Relaxed surfaces of K3PO4 (Pnma)

Miller indices refer to the conventional cell with roughly a = 11.2 Å, b = 8.1 Å, c = 6.0 Å. A slab's termination, or an adsorbate's site, needn't be the most stable one. Unless it was free, the lattice is the bulk crystal's, which may come from another functional.

A (011) slab (36 K, 48 O and 12 P atoms), relaxed in r2SCAN:
96
Lattice="10.0211 0 0 0 11.1739 0 0 0 28.8199" pbc="T T F"
K 4.631 2.081 8.098
K 9.641 3.506 8.098
K 7.983 6.479 8.219
K 2.972 10.282 8.219
O 0.555 1.004 8.327
O 5.565 4.583 8.327
O 0.662 5.772 8.674
O 1.554 8.183 8.696
O 6.565 8.578 8.696
O 5.673 10.989 8.674
K 4.215 6.983 8.86
K 9.226 9.778 8.86
P 0.982 7.015 9.538
P 5.993 9.746 9.538
P 1.046 1.223 9.775
O 2.599 1.248 9.811
O 7.609 4.339 9.811
P 6.057 4.364 9.775
O 9.688 7.48 10.235
O 4.678 9.281 10.235
O 0.503 2.567 10.333
O 5.514 3.02 10.333
K 7.802 1.557 10.482
K 2.792 4.03 10.482
O 2.013 6.635 10.64
O 7.024 10.126 10.64
O 0.505 0.087 10.68
O 5.516 5.5 10.68
K 7.294 7.383 11.246
K 2.283 9.378 11.246
K 4.705 0.768 11.406
K 9.715 4.819 11.406
K 3.931 6.403 12.551
K 8.942 10.358 12.551
O 6.946 1.202 13.027
K 1.158 1.575 12.979
K 6.169 4.012 12.979
O 1.935 4.385 13.027
K 0.711 7.165 13.417
K 5.722 9.596 13.417
O 8.278 5.707 13.508
O 3.267 11.054 13.508
O 8.111 8.213 13.695
O 3.101 8.548 13.695
O 6.093 6.788 14.204
O 1.083 9.973 14.204
P 7.635 6.872 14.315
P 2.625 9.889 14.315
P 7.396 1.285 14.505
P 2.386 4.302 14.505
O 8.938 1.201 14.615
O 3.928 4.386 14.615
O 6.92 2.626 15.125
O 1.91 2.961 15.125
O 6.754 0.12 15.312
O 1.743 5.467 15.312
K 4.299 1.578 15.403
K 9.31 4.009 15.403
O 8.086 6.789 15.793
K 3.852 7.162 15.841
K 8.863 9.599 15.841
O 3.076 9.972 15.793
K 1.08 0.816 16.269
K 6.09 4.771 16.269
K 0.306 6.355 17.413
K 5.316 10.406 17.413
K 7.738 1.796 17.574
K 2.727 3.791 17.574
O 4.505 5.674 18.14
O 9.516 11.087 18.14
O 2.997 1.048 18.18
O 8.008 4.539 18.18
K 7.229 7.144 18.338
K 2.219 9.617 18.338
O 4.507 8.154 18.487
O 9.518 8.606 18.487
O 5.343 1.893 18.585
O 0.333 3.694 18.585
O 2.412 6.835 19.009
P 3.964 6.81 19.045
O 7.422 9.926 19.009
P 8.975 9.951 19.045
P 4.029 1.428 19.282
P 9.039 4.159 19.282
K 0.795 1.396 19.96
K 5.806 4.191 19.96
O 4.348 0.185 20.146
O 3.456 2.596 20.123
O 8.467 2.991 20.123
O 9.359 5.402 20.146
O 4.456 6.591 20.493
O 9.466 10.17 20.493
K 7.049 0.892 20.601
K 2.038 4.695 20.601
K 0.38 7.667 20.722
K 5.39 9.093 20.722

A (210) slab (36 K, 48 O and 12 P atoms), relaxed in r2SCAN:
96
Lattice="5.948 0 0 0 19.6223 0 0 0 28.304" pbc="T T F"
K 3.803 8.689 7.884
K 5.119 18.5 7.884
O 0.35 8.051 8.337
O 2.624 17.862 8.337
K 1.878 0.897 8.444
K 1.096 10.708 8.444
O 3.527 3.033 8.523
O 5.395 12.845 8.523
K 4.764 5.376 8.552
K 4.158 15.187 8.552
O 2.434 6.65 8.881
O 0.54 16.461 8.881
O 5.201 1.174 9.055
O 3.721 10.986 9.055
P 1.278 7.501 9.46
P 1.696 17.312 9.46
P 4.341 2.332 9.626
P 4.581 12.143 9.626
O 1.876 8.701 10.241
O 1.098 18.513 10.241
O 5.249 3.359 10.356
K 1.883 4.326 10.387
O 0.418 6.637 10.425
O 3.673 13.17 10.356
K 1.091 14.138 10.387
O 2.556 16.448 10.425
O 3.334 1.717 10.654
O 5.588 11.529 10.654
K 4.734 8.934 10.974
K 4.188 18.745 10.974
K 0.862 1.29 11.46
K 2.112 11.101 11.46
K 5.15 5.368 12.314
K 3.772 15.179 12.314
K 1.762 7.475 12.8
K 1.212 17.286 12.8
O 2.641 4.878 12.976
O 0.333 14.689 12.976
K 4.132 2.331 13.137
K 4.79 12.142 13.137
O 3.391 9.738 13.206
O 5.531 19.549 13.206
O 0.725 3.259 13.377
O 2.249 13.07 13.377
O 5.051 7.859 13.567
O 3.871 17.67 13.567
P 1.693 4.265 14.045
P 1.281 14.076 14.045
P 4.255 8.994 14.259
P 4.667 18.805 14.259
O 0.897 5.4 14.737
O 2.077 15.211 14.737
O 3.699 0.189 14.927
O 5.223 10 14.927
O 2.557 3.521 15.098
O 0.417 13.332 15.098
K 1.158 1.117 15.167
K 1.816 10.929 15.167
O 3.307 8.381 15.328
O 5.615 18.193 15.328
K 4.186 5.785 15.504
K 4.736 15.596 15.504
K 0.798 7.891 15.99
K 2.176 17.702 15.99
K 3.836 2.159 16.844
K 5.086 11.97 16.844
K 1.214 4.326 17.33
K 1.76 14.137 17.33
O 0.36 1.731 17.65
O 2.614 11.542 17.65
O 2.275 0.089 17.948
O 5.53 6.622 17.879
K 4.065 8.933 17.917
O 0.699 9.9 17.948
O 3.392 16.433 17.879
K 4.857 18.744 17.917
O 4.072 4.558 18.063
O 4.85 14.369 18.063
P 1.367 1.116 18.678
P 1.607 10.927 18.678
P 4.67 5.758 18.844
P 4.252 15.569 18.844
O 2.227 2.274 19.249
O 0.747 12.085 19.249
O 3.514 6.61 19.423
O 5.408 16.421 19.423
O 0.553 0.415 19.781
K 1.184 7.883 19.752
O 2.421 10.226 19.781
K 1.79 17.694 19.752
K 4.852 2.551 19.86
K 4.07 12.362 19.86
O 5.598 5.208 19.967
O 3.324 15.019 19.967
K 2.145 4.57 20.42
K 0.829 14.381 20.42

A (010) slab (24 K, 32 O and 8 P atoms), relaxed in r2SCAN:
64
Lattice="5.948 0 0 0 11.1739 0 0 0 31.5641" pbc="T T F"
K 4.963 3.833 7.993
K 3.959 9.42 7.993
O 5.049 1.038 8.446
O 3.873 6.625 8.446
P 4.177 1.219 9.706
O 3.408 2.571 9.657
P 4.745 6.806 9.706
O 5.514 8.158 9.657
O 3.183 0.025 9.812
O 5.739 5.612 9.812
K 2.238 4.915 9.851
K 0.736 10.502 9.851
O 5.061 1.22 10.991
O 3.861 6.807 10.991
K 4.793 3.927 11.715
K 4.129 9.514 11.715
K 1.808 1.631 11.789
K 1.166 7.218 11.789
O 2.202 4.356 12.518
O 0.772 9.943 12.518
K 5.132 0.771 13.75
O 0.469 2.99 13.761
P 1.298 4.302 13.776
O 0.31 5.501 13.757
K 3.79 6.358 13.75
O 2.505 8.577 13.761
P 1.676 9.889 13.776
O 2.664 11.088 13.757
O 2.159 4.36 15.06
O 0.815 9.946 15.06
K 1.807 1.601 15.717
K 1.167 7.188 15.717
K 4.781 3.986 15.847
K 4.141 9.573 15.847
O 5.133 1.227 16.504
O 3.789 6.814 16.504
O 3.284 0.086 17.807
P 4.272 1.285 17.788
O 3.443 2.597 17.803
K 2.158 4.816 17.814
O 5.638 5.673 17.807
P 4.65 6.872 17.788
O 5.479 8.184 17.803
K 0.816 10.403 17.814
O 5.176 1.231 19.046
O 3.746 6.818 19.046
K 1.819 1.66 19.849
K 4.782 3.956 19.775
K 1.155 7.247 19.849
K 4.14 9.543 19.775
O 2.087 4.367 20.573
O 0.887 9.954 20.573
K 5.212 0.672 21.713
K 3.71 6.259 21.713
O 0.209 5.562 21.752
O 2.765 11.149 21.752
O 0.434 3.016 21.907
P 1.203 4.368 21.858
O 2.54 8.603 21.907
P 1.771 9.955 21.858
O 2.075 4.549 23.118
O 0.899 10.136 23.118
K 1.989 1.754 23.571
K 0.985 7.341 23.571

A (310) slab (48 K, 64 O and 16 P atoms), relaxed in r2SCAN with the first 60 atoms held:
128
Lattice="5.948 0 0 0 26.6506 0 0 0 30.4801" pbc="T T F"
K 4.136 2.93 12.446
O 0.807 3.823 12.438
P 4.261 9.692 12.382
O 0.46 14.066 12.527
K 4.786 16.37 12.499
K 2.171 18.495 12.556
O 5.488 0.577 12.881
K 3.777 22.8 12.852
K 1.162 24.925 12.909
P 1.687 4.952 13.026
O 5.141 10.821 12.97
K 1.812 11.714 12.962
O 0.807 6.133 13.505
O 3.269 9.189 13.469
O 0.295 22.441 13.629
O 3.781 25.497 13.594
P 4.661 0.027 14.072
K 4.786 19.916 14.136
O 2.167 20.809 14.128
O 2.514 4.402 14.218
K 4.136 6.705 14.189
K 0.803 8.83 14.246
K 5.145 13.135 14.543
K 1.812 15.26 14.6
O 3.434 17.564 14.572
O 3.781 1.157 14.661
K 1.162 2.049 14.653
P 1.287 21.938 14.717
O 2.167 23.119 15.195
O 5.653 26.176 15.16
O 2.679 12.776 15.32
O 5.141 15.833 15.285
K 4.136 10.252 15.827
O 0.807 11.144 15.819
P 4.261 17.013 15.763
O 0.46 21.388 15.908
K 4.786 23.692 15.88
K 2.171 25.817 15.937
K 3.777 3.471 16.234
K 1.162 5.596 16.291
O 5.488 7.899 16.263
K 1.812 19.036 16.344
P 1.687 12.274 16.408
O 5.141 18.143 16.352
O 0.807 13.454 16.886
O 3.269 16.511 16.851
O 0.295 3.112 17.011
O 3.781 6.169 16.975
K 4.786 0.588 17.518
O 2.167 1.48 17.51
P 4.661 7.349 17.454
O 2.514 11.724 17.599
K 4.136 14.027 17.571
K 0.803 16.152 17.628
K 5.145 20.457 17.924
O 3.781 8.479 18.042
K 1.162 9.371 18.034
K 1.812 22.582 17.981
O 3.434 24.886 17.953
P 1.287 2.61 18.098
O 3.473 2.903 7.905
K 5.173 25.345 7.914
K 1.926 0.735 8.028
O 2.695 24.748 8.478
O 5.248 1.21 8.661
P 4.33 2.399 9.065
K 4.193 22.128 9.095
O 0.605 23.397 9.135
K 1.841 4.16 9.548
O 5.441 19.811 9.458
K 3.751 15.573 9.574
P 1.714 24.355 9.623
O 5.181 3.524 9.719
K 1.084 17.664 9.698
O 3.328 1.867 10.165
O 0.269 15.014 10.198
O 1.051 25.654 10.163
O 3.749 18.072 10.264
P 4.616 19.302 10.653
K 4.736 12.48 10.827
O 2.538 23.688 10.759
O 2.358 13.677 10.878
K 4.134 26.042 10.861
K 0.84 1.51 10.955
K 1.122 21.38 11.149
K 5.119 5.804 11.165
O 3.436 10.21 11.193
O 3.715 20.438 11.209
P 1.27 14.667 11.342
K 1.821 8.099 11.366
O 1.954 15.981 11.808
O 5.613 18.848 11.771
O 2.652 5.475 11.912
O 5.157 8.481 11.978
O 2.183 3.82 18.502
O 5.626 6.826 18.568
O 2.639 20.104 18.709
O 4.928 22.97 18.672
K 4.795 4.203 19.114
P 4.244 24.284 19.138
O 0.462 2.092 19.287
K 2.145 6.497 19.315
K 4.096 17.572 19.331
O 0.741 18.514 19.271
K 3.814 10.791 19.525
K 1.16 12.91 19.619
O 5.332 25.275 19.602
O 5.512 15.264 19.721
K 1.762 26.472 19.653
P 1.642 19.65 19.827
O 0.775 20.88 20.216
O 0.354 10.435 20.315
O 4.025 13.298 20.317
O 3.243 23.938 20.282
O 2.207 8.777 20.761
K 4.058 21.288 20.782
K 4.815 8.141 20.932
P 4.688 14.596 20.857
K 0.777 23.379 20.906
O 2.467 19.141 21.022
O 3.579 15.555 21.345
P 1.356 9.903 21.415
K 1.219 16.824 21.385
O 2.274 11.091 21.819
O 5.669 14.204 22.003
K 4.9 11.566 22.452
O 0.499 9.399 22.575
K 2.199 13.607 22.566

A (121) slab (48 K, 64 O and 16 P atoms), relaxed in r2SCAN with the first 64 atoms held:
128
Lattice="12.6584 0 0 -5.5898 13.2406 0 0 0 30.2044" pbc="T T F"
K 2.967 7.248 12.019
K 5.762 0.551 12.119
O -0.703 1.888 12.129
K 2.479 10.581 12.116
P 4.401 4.386 12.443
O 2.854 4.476 12.512
K 0.3 4.533 12.556
O 4.995 9.422 12.83
K 2.27 1.825 12.939
O 4.868 3.018 12.996
O 8.751 5.12 13.007
K -0.525 8.369 13.039
P -2.452 11.965 13.179
O 4.992 5.527 13.319
O 9.161 7.602 13.309
O -3.976 12.213 13.37
O -1.614 5.94 13.636
O -2.092 10.551 13.698
O 2.076 12.626 13.687
P 9.521 6.188 13.827
O 7.79 1.895 14.01
K 7.594 9.785 13.967
O -1.682 13.033 13.999
K 10.388 3.087 14.067
O 2.073 8.731 14.176
O 9.804 0.437 14.494
K 12.358 0.38 14.451
P 8.257 0.527 14.563
O 0.703 3.025 14.878
K 6.896 4.362 14.887
K 4.589 7.572 14.89
K 4.101 10.906 14.987
K 0.172 11.412 15.217
K 5.274 1.504 15.314
K 2.967 4.715 15.317
O 9.161 6.052 15.327
P 1.607 8.55 15.641
O 0.059 8.64 15.71
K -2.494 8.697 15.754
O 7.79 0.345 16.028
K -0.525 5.989 16.137
O 2.073 7.182 16.194
O 5.956 9.284 16.205
K -3.32 12.533 16.237
P 0.343 2.888 16.377
O 2.197 9.691 16.518
O 6.366 11.766 16.507
O -1.181 3.137 16.568
O 8.25 10.104 16.834
O 0.703 1.475 16.896
O 4.871 3.549 16.885
P 6.726 10.352 17.025
K 10.388 0.708 17.166
O 1.112 3.956 17.198
O 4.995 6.059 17.208
K 7.594 7.252 17.265
O -0.721 12.896 17.374
K 9.563 4.544 17.649
O 7.009 4.601 17.692
P 5.462 4.691 17.761
O -2.092 7.189 18.076
K 4.101 8.526 18.086
K 1.795 11.736 18.088
K 6.896 1.829 18.185
O 8.054 0.505 7.993
K 9.639 2.477 8.637
O 0.912 7.468 8.752
K 4.556 12.312 8.765
K 2.766 9.323 8.856
P 7.313 0.353 9.329
O 5.772 0.483 9.262
K 1.236 4.827 9.383
K -0.422 11.154 9.75
O 11.572 1.033 9.774
K 3.927 2.233 9.826
O 2.072 12.192 9.941
O -1.242 8.209 9.989
P 0.257 7.836 10.09
O -1.02 3.532 10.209
O 7.85 1.456 10.303
O 1.122 2.181 10.393
O 4.749 8.763 10.426
P -0.417 2.151 10.617
O 1.006 9.041 10.731
K -2.129 5.831 10.876
K -5.056 12.369 10.945
O 4.913 4.542 10.993
O 5.105 11.211 11.036
O 0.394 6.624 11.065
K -3.11 9.401 11.344
O 7.008 9.573 11.296
P 5.466 9.746 11.381
K 6.575 6.862 11.66
O -2.113 12.091 11.669
K 9.694 0.286 11.778
K 7.316 3.36 11.823
K 2.547 5.716 18.381
K 0.169 8.791 18.426
K 3.289 2.214 18.545
O 6.387 10.226 18.535
P -1.192 12.571 18.824
O -2.735 12.744 18.908
K -5.275 12.916 18.86
O 9.469 2.453 19.14
O 4.95 4.535 19.212
O -0.832 11.106 19.169
K -0.666 3.246 19.328
K -3.329 9.948 19.259
O 8.857 0.036 19.473
P -2.378 6.925 19.587
O 5.115 0.313 19.778
O 8.741 6.895 19.812
O 2.014 7.621 19.901
O -1.775 5.544 19.995
P 9.607 1.241 20.115
O 11.106 0.868 20.215
O 2.202 10.125 20.263
K 5.936 6.843 20.378
O -1.708 8.044 20.431
K 4.696 11.163 20.455
K 8.627 4.249 20.822
O 4.091 8.594 20.942
P 2.551 8.724 20.875
K 1.508 12.994 21.348
K -0.282 10.005 21.44
O 8.951 1.608 21.452
K 0.225 6.6 21.568
O 1.809 8.572 22.212

A (201) slab (36 K, 48 O and 12 P atoms), relaxed in r2SCAN:
96
Lattice="8.065 0 0 0 16.3209 0 0 0 27.6384" pbc="T T F"
K 4.054 1.979 8.024
K 8.043 1.979 8.024
O 6.049 12.724 7.959
O 2.016 16.274 8.084
K 0.053 14.354 8.331
K 3.979 14.354 8.331
K 2.016 4.67 8.791
O 4.745 4.292 8.962
O 7.352 4.292 8.962
K 6.049 9.354 9.466
P 6.049 12.613 9.498
P 2.016 0.348 9.601
O 6.049 2.242 9.576
P 6.049 3.823 9.638
K 2.016 11.212 9.588
O 2.016 1.906 9.687
O 0.734 8.935 9.748
O 3.298 8.935 9.748
O 2.016 6.743 9.916
O 4.765 11.928 10.018
O 7.332 11.928 10.018
O 6.049 14.096 10.026
P 2.016 8.246 10.265
O 0.739 16.112 10.267
O 3.293 16.112 10.267
K 6.049 0.09 10.904
O 6.049 4.234 11.134
K 4.175 6.306 11.354
K 7.923 6.306 11.354
K 0.064 2.502 11.74
K 3.968 2.502 11.74
O 2.016 8.353 11.826
K 4.127 13.864 11.926
K 7.97 13.864 11.926
O 6.049 8.096 12.079
K 0.026 10.102 12.125
K 4.006 10.102 12.125
O 2.016 12.059 12.147
K 2.016 16.271 12.865
O 4.773 0.228 13.311
O 7.325 0.228 13.311
O 0.745 4.549 13.46
O 3.288 4.549 13.46
O 2.016 2.365 13.558
P 6.049 8.13 13.632
K 6.049 4.948 13.701
P 2.016 12.342 13.668
O 6.049 14.417 13.765
K 2.016 7.038 13.938
O 2.016 13.889 13.873
P 2.016 3.855 14.006
P 6.049 15.964 13.97
O 6.049 9.621 14.08
O 4.777 7.436 14.179
O 7.32 7.436 14.179
O 0.74 11.758 14.328
O 3.292 11.758 14.328
K 6.049 12.036 14.774
K 4.059 1.883 15.513
K 8.039 1.883 15.513
O 6.049 16.248 15.491
O 2.016 3.889 15.559
K 0.095 14.442 15.712
K 3.938 14.442 15.712
O 6.049 3.633 15.813
K 4.097 9.484 15.898
K 8.001 9.484 15.898
K 0.142 5.679 16.284
K 3.89 5.679 16.284
O 2.016 7.752 16.505
K 2.016 11.895 16.734
P 6.049 3.74 17.373
O 4.772 12.194 17.371
O 7.326 12.194 17.371
O 0.733 0.058 17.62
O 3.3 0.058 17.62
O 2.016 14.211 17.612
O 6.049 5.242 17.723
O 4.767 3.05 17.89
O 7.331 3.05 17.89
P 2.016 8.162 18
O 6.049 10.08 17.951
P 6.049 11.638 18.037
K 6.049 0.773 18.051
O 2.016 9.744 18.062
P 2.016 15.694 18.141
K 2.016 2.631 18.173
O 0.713 7.693 18.677
O 3.32 7.693 18.677
K 6.049 7.316 18.848
K 4.086 13.952 19.308
K 8.012 13.952 19.308
K 0.022 10.007 19.615
K 4.011 10.007 19.615
O 6.049 12.033 19.554
O 2.016 15.582 19.68

A (211) slab (36 K, 48 O and 12 P atoms), relaxed in r2SCAN with the first 38 atoms held:
96
Lattice="10.0211 0 0 -2.9603 14.7145 0 0 0 27.8079" pbc="T T F"
K 6.32 8.667 11.723
O 0.405 4.893 11.895
K 2.404 0.97 12.12
K 4.657 5.259 12.053
O 6.656 1.336 12.278
K -2.22 12.276 12.45
O 3.128 11.538 12.726
O -1.163 9.78 12.758
P 4.674 11.553 12.801
O 0.317 2.557 12.873
O 2.453 3.91 13.042
P 0.907 3.987 13.045
K 3.196 8.69 12.986
O 5.165 12.983 13.149
O 0.154 13.279 13.403
K -0.354 7.061 13.597
K 8.875 0.616 13.822
K 7.801 3.751 13.814
O 5.416 7.274 13.935
O 5.176 10.555 13.873
K 4.676 2.499 13.986
K 2.791 14.078 13.994
K 0.924 10.768 14.211
O 0.416 4.55 14.405
O 5.426 4.846 14.659
K 7.395 9.14 14.822
P -0.336 13.842 14.763
O -1.883 13.919 14.766
O 3.213 0.557 14.935
P 5.917 6.276 15.007
O 7.463 6.291 15.082
O 1.733 8.049 15.05
K 2.79 5.553 15.358
O 6.896 1.778 15.53
K 1.126 2.145 15.688
K 5.935 12.57 15.755
O 0.165 12.936 15.913
K 4.271 9.162 16.085
O 4.071 7.977 8.419
K -2.063 11.645 8.537
O 7.1 14.063 8.605
K 5.639 4.171 8.697
K 4.049 0.72 8.908
O 3.582 5.621 9.32
O 1.511 1.331 9.384
P 4.381 6.957 9.499
O 5.879 6.572 9.634
P -1.924 14.58 9.644
O 6.535 1.446 9.73
O -0.642 13.686 9.694
K 3.342 9.949 9.947
K 2.366 3.615 10.289
K 1.375 6.996 10.284
O -0.929 10.431 10.347
K 9.201 2.222 10.513
K 4.993 13.833 10.498
K 8.091 5.74 10.572
O 3.927 7.558 10.879
O -0.999 7.966 11.037
O -2.617 14.558 11.038
P 6.142 2.138 11.06
O 4.595 2.306 11.085
O 6.791 3.559 11.097
K 0.917 12.173 11.196
P -0.521 9.392 11.398
O 5.234 11.161 11.402
O 1.031 9.38 11.535
O -0.461 8.449 16.273
O 5.357 6.669 16.406
P 1.091 8.437 16.41
K -0.347 5.656 16.612
O 8.956 0.809 16.722
P 7.409 0.976 16.748
O 3.8 14.27 16.711
O 3.187 3.271 16.77
O 1.569 9.863 16.771
O 6.664 10.271 16.929
K 2.5 12.089 17.236
K 4.351 0.893 17.294
K 5.598 3.996 17.31
O 1.499 7.398 17.461
K -0.805 10.833 17.524
K -1.796 14.214 17.519
K 7.25 7.88 17.861
O 7.016 1.669 18.078
O 1.212 4.143 18.114
P 2.494 3.249 18.164
O 4.712 11.257 18.174
P 6.21 10.872 18.309
O 2.019 1.783 18.424
O 7.01 12.209 18.488
K 9.502 2.395 18.9
K 4.952 13.658 19.111
O 3.491 3.766 19.203
K 2.633 6.184 19.271
O 6.52 9.852 19.389
